Relaxed surfaces of FeCo4Al3 (Im-3m)

Miller indices refer to the conventional cell with roughly a = 5.7 Å. A slab's termination, or an adsorbate's site, needn't be the most stable one. Unless it was free, the lattice is the bulk crystal's, which may come from another functional.

A (110) slab (9 Al, 12 Co and 3 Fe atoms, net moment 18.4 μB), relaxed in r2SCAN with the first 8 atoms held:
24
Lattice="4.8943 0 0 -1.6314 4.6144 0 0 0 24.1304" pbc="T T F"
Co 0.816 1.154 11.066
Al 3.263 1.154 11.066
Al 0 3.461 11.066
Co 2.447 3.461 11.066
Fe 0 0 13.064
Co 2.447 0 13.064
Co -0.816 2.307 13.064
Al 1.631 2.307 13.064
Co 0.817 1.156 7.1
Al 3.26 1.156 7.064
Al 0.003 3.459 7.064
Co 2.446 3.459 7.1
Fe 1.631 2.307 9.045
Al 0 0 9.068
Co 2.447 0 9.08
Co -0.816 2.307 9.08
Al 3.274 1.146 15.066
Co 0.814 1.151 15.058
Al -0.011 3.468 15.066
Co 2.449 3.464 15.058
Fe 1.631 2.307 16.972
Al 0 0 17.137
Co 2.447 0 17.096
Co -0.816 2.307 17.096

A (321) slab (21 Al, 28 Co and 7 Fe atoms, net moment 43.8 μB), relaxed in r2SCAN with the first 24 atoms held:
56
Lattice="4.8943 0 0 -1.6314 12.2085 0 0 0 25.4681" pbc="T T F"
Al 0 1.308 10.846
Co 2.447 1.308 10.846
Co -0.816 7.412 10.846
Al 1.631 7.412 10.846
Al 0 5.232 11.601
Co 2.447 5.232 11.601
Co -0.816 11.336 11.601
Fe 1.631 11.336 11.601
Co 0.816 3.052 12.356
Al 3.263 3.052 12.356
Al 0 9.156 12.356
Co 2.447 9.156 12.356
Al 1.631 0.872 13.112
Co 4.079 0.872 13.112
Co 0.816 6.976 13.112
Fe 3.263 6.976 13.112
Al 1.631 4.796 13.867
Co 4.079 4.796 13.867
Co 0.816 10.9 13.867
Al 3.263 10.9 13.867
Fe 0 2.616 14.622
Co 2.447 2.616 14.622
Co -0.816 8.72 14.622
Al 1.631 8.72 14.622
Co 2.292 0.009 7.178
Fe 3.125 12.205 7.215
Al 1.611 9.982 7.765
Co -0.83 10.053 7.815
Al 3.188 1.864 8.535
Co 0.739 1.754 8.564
Co 2.462 7.835 8.567
Fe -0.01 7.879 8.664
Al 3.205 5.609 9.254
Co 0.753 5.657 9.313
Al -0.031 11.772 9.391
Co 2.402 11.771 9.354
Co 4.167 3.504 10.007
Fe 1.675 3.49 10.11
Co 0.81 9.603 10.093
Al 3.246 9.595 10.09
Co 0.815 0.43 15.366
Al 3.261 0.439 15.374
Al -0.008 6.54 15.373
Co 2.428 6.533 15.406
Co 0.838 4.344 16.106
Al 3.284 4.366 16.142
Fe 0.013 10.465 16.139
Co 2.464 10.473 16.098
Co 4.074 2.181 16.848
Al 1.623 2.186 16.89
Co 0.843 8.304 16.872
Al 3.281 8.272 16.892
Al -0.002 0.015 17.645
Co 2.449 0 17.614
Co -0.796 10.05 18.308
Al 1.635 10.051 18.338

A (211) slab (15 Al, 20 Co and 5 Fe atoms, net moment 31 μB), relaxed in r2SCAN:
40
Lattice="4.8943 0 0 0 7.9923 0 0 0 25.6759" pbc="T T F"
Co 2.412 1.969 7.133
Al 4.861 1.978 7.102
Co 0.747 3.986 8.248
Al 3.215 4.004 8.2
Co 0.782 7.978 8.196
Fe 3.245 0.065 8.304
Al 1.635 5.989 9.349
Co 4.098 5.99 9.306
Al 1.591 2.009 9.394
Co 4.049 2.003 9.411
Co 2.438 4.001 10.526
Fe 4.884 4.007 10.516
Al 0.003 7.979 10.537
Co 2.443 7.988 10.534
Co 0.811 1.996 11.683
Al 3.256 2.003 11.702
Co 0.822 5.993 11.687
Al 3.272 5.99 11.663
Al 1.631 3.995 12.838
Co 4.079 4.006 12.838
Fe 1.631 7.99 12.838
Co 4.079 7.984 12.838
Al 0.006 2.003 13.973
Co 2.452 1.996 13.993
Co 2.441 5.993 13.989
Al 4.885 5.99 14.013
Co 0.824 4.001 15.15
Co 0.82 7.988 15.142
Al 3.26 7.979 15.139
Fe 3.273 4.007 15.16
Al 1.671 2.009 16.282
Co 4.108 2.003 16.265
Al 1.628 5.989 16.327
Co 4.059 5.99 16.37
Fe 0.018 0.065 17.372
Co 2.516 3.986 17.428
Al 0.048 4.004 17.476
Co 2.48 7.978 17.48
Co 0.851 1.969 18.543
Al 3.296 1.978 18.574

A (310) slab (18 Al, 24 Co and 6 Fe atoms, net moment 42.2 μB), relaxed in r2SCAN with the first 16 atoms held:
48
Lattice="5.6514 0 0 -2.8257 8.9357 0 0 0 23.9693" pbc="T T F"
Al 0 1.787 10.644
Fe 2.826 1.787 10.644
Co -1.413 6.255 10.644
Co 1.413 6.255 10.644
Co 1.413 0 11.538
Co 4.239 0 11.538
Al 0 4.468 11.538
Al 2.826 4.468 11.538
Co 1.413 2.681 12.431
Co 4.239 2.681 12.431
Al 0 7.149 12.431
Fe 2.826 7.149 12.431
Al 0 0.894 13.325
Al 2.826 0.894 13.325
Co -1.413 5.361 13.325
Co 1.413 5.361 13.325
Co -1.355 4.759 7.067
Co 1.355 4.759 7.067
Al 0 8.901 7.084
Fe 2.826 8.821 7.185
Al 0 2.732 7.879
Al 2.826 2.741 7.884
Co -1.349 7.042 7.861
Co 1.349 7.042 7.861
Co 1.413 0.928 8.776
Co 4.238 0.928 8.776
Fe 0 5.336 8.936
Al 2.826 5.365 8.91
Co 1.422 3.552 9.731
Co 4.229 3.552 9.731
Al 2.826 8.038 9.75
Al 0 8.052 9.741
Fe 0 3.579 14.24
Al 2.826 3.562 14.239
Co -1.413 8.051 14.253
Co 1.413 8.051 14.253
Al 0 6.222 15.041
Al 2.826 6.277 15.021
Co 1.408 1.732 15.197
Co 4.244 1.732 15.197
Fe 0 8.833 16.032
Co 1.475 4.573 16.067
Co 4.177 4.573 16.067
Al 2.826 8.875 16.143
Al 0 2.829 16.784
Al 2.826 2.709 16.853
Co -1.361 6.856 16.931
Co 1.361 6.856 16.931
